Relaxed structures: Fm-3m Au(111) on Fddd Ag2SeO4(001)

4 cells of Au(111) on 1 of Ag2SeO4(001), with [1-10] along [100]; the film is strained by +3.2% and +2.5% in the plane and −3.6% along its normal. The learned potential PET-MAD placed the film on the substrate, for up to three pairs of terminations. DFT then relaxed up to 6 Å on each side of the interface, with the rest of the substrate held and the rest of the film rigid, and the same atoms of each slab alone.

The interface (Ag14Au20O28Se7), relaxed in r2SCAN+rVV10:
69
Lattice="5.9573 0 0 -2.9787 5.1951 0 0 0 46.08" pbc="T T F"
O 0.94 1.032 6.782
O 2.039 4.182 6.779
Se 0 0.008 7.678
Ag 2.904 1.873 7.775
Ag 0.074 3.35 7.771
O 4.977 0.986 8.623
O -2 4.221 8.619
O 2.433 1.611 10.106
O 0.542 3.586 10.107
Ag 4.515 0.735 10.969
Se 1.488 2.599 11.045
Ag -1.539 4.465 10.966
O 0.554 1.604 11.988
O 2.425 3.591 11.988
O 3.914 0.993 13.306
O -0.936 4.202 13.306
Se 2.979 0 14.262
Ag 0 1.893 14.262
Ag 2.979 3.302 14.262
O 2.043 0.993 15.218
O 0.936 4.202 15.218
O -0.554 1.604 16.537
O 3.532 3.591 16.537
Ag 1.489 0.704 17.494
Se -1.489 2.598 17.494
Ag 1.489 4.491 17.494
O 3.532 1.604 18.45
O -0.554 3.591 18.45
O 0.936 0.993 19.768
O 2.043 4.202 19.768
Se 0 0 20.724
Ag 2.979 1.893 20.724
Ag 0 3.302 20.724
O 5.022 0.993 21.681
O -2.043 4.202 21.681
O 2.425 1.604 22.999
O 0.554 3.591 22.999
Ag 4.554 0.718 23.904
Ag -1.544 4.516 23.888
Se 1.485 2.594 23.963
O 0.595 1.609 24.948
O 2.403 3.608 24.91
O -0.793 4.004 26.039
O 3.763 1.135 26.056
Se -0.026 5.172 26.92
Ag 3.056 3.309 27.23
Ag -0.387 1.929 27.702
O 1.824 0.767 27.858
O 1.093 4.395 27.88
Au 3.769 2.946 29.929
Au 5.206 0.382 30.062
Au 0.729 2.958 30.095
Au 2.177 0.386 30.174
Au -0.757 2.095 32.347
Au 2.247 2.136 32.346
Au -2.266 4.661 32.344
Au 0.734 4.703 32.354
Au 0.73 1.235 34.617
Au 3.708 1.235 34.617
Au -0.76 3.832 34.617
Au 2.219 3.832 34.617
Au 2.219 0.364 36.896
Au 5.197 0.364 36.896
Au 0.729 2.961 36.896
Au 3.708 2.961 36.896
Au -0.759 2.094 39.222
Au 2.22 2.094 39.222
Au -2.248 4.691 39.222
Au 0.73 4.691 39.222

The strained slab of Fm-3m Au(111) alone (Au20), relaxed in r2SCAN+rVV10:
20
Lattice="5.9573 0 0 -2.9787 5.1951 0 0 0 22.4" pbc="T T F"
Au 2.211 0.374 6.631
Au 5.189 0.374 6.631
Au 0.721 2.971 6.631
Au 3.7 2.971 6.631
Au -0.758 2.092 8.93
Au 2.221 2.092 8.93
Au -2.247 4.689 8.93
Au 0.732 4.689 8.93
Au 0.727 1.223 11.198
Au 3.706 1.223 11.198
Au -0.762 3.821 11.198
Au 2.217 3.821 11.198
Au 2.216 0.352 13.477
Au 5.195 0.352 13.477
Au 0.727 2.949 13.477
Au 3.706 2.949 13.477
Au -0.761 2.082 15.803
Au 2.217 2.082 15.803
Au -2.251 4.679 15.803
Au 0.728 4.679 15.803
